Relaxed structures: CdTiTeO6

In CdTiTeO6, every Te atom was replaced by S, Se or W. Each began in the structure of CdTiTeO6, and the atoms and the lattice relaxed within its symmetry.

CdTiSO6 (P-31c), relaxed in PBEsol (VASP):
{"group": "P-31c", "cell": {"a": 4.882, "c": 9.365}, "sites": [["Cd", "2b", 0, 0, 0], ["O", "12i", 0.0415, 0.3982, 0.6475], ["S", "2d", "1/3", "2/3", 0.75], ["Ti", "2c", "1/3", "2/3", 0.25]]}

CdTiSeO6 (P-31c), relaxed in PBEsol (VASP):
{"group": "P-31c", "cell": {"a": 5.017, "c": 9.531}, "sites": [["Cd", "2b", 0, 0, 0], ["O", "12i", 0.0212, 0.3846, 0.6425], ["Se", "2d", "1/3", "2/3", 0.75], ["Ti", "2c", "1/3", "2/3", 0.25]]}

CdTiWO6 (P-31c), relaxed in PBEsol (VASP):
{"group": "P-31c", "cell": {"a": 5.117, "c": 9.566}, "sites": [["Cd", "2b", 0, 0, 0], ["O", "12i", 0.0046, 0.3693, 0.6397], ["Ti", "2c", "1/3", "2/3", 0.25], ["W", "2d", "1/3", "2/3", 0.75]]}

CdTiSeO6 (P-31c), held on the lattice of CdTiTeO6, relaxed in r2SCAN (VASP):
{"group": "P-31c", "cell": {"a": 5.168, "c": 9.62}, "sites": [["Cd", "2b", 0, 0, 0], ["O", "12i", 0.0242, 0.389, 0.6451], ["Se", "2d", "1/3", "2/3", 0.75], ["Ti", "2c", "1/3", "2/3", 0.25]]}

CdTiSeO6 (P-31c), held on the lattice of CdTiTeO6, relaxed in PBEsol (VASP):
{"group": "P-31c", "cell": {"a": 5.172, "c": 9.581}, "sites": [["Cd", "2b", 0, 0, 0], ["O", "12i", 0.0218, 0.3876, 0.6443], ["Se", "2d", "1/3", "2/3", 0.75], ["Ti", "2c", "1/3", "2/3", 0.25]]}
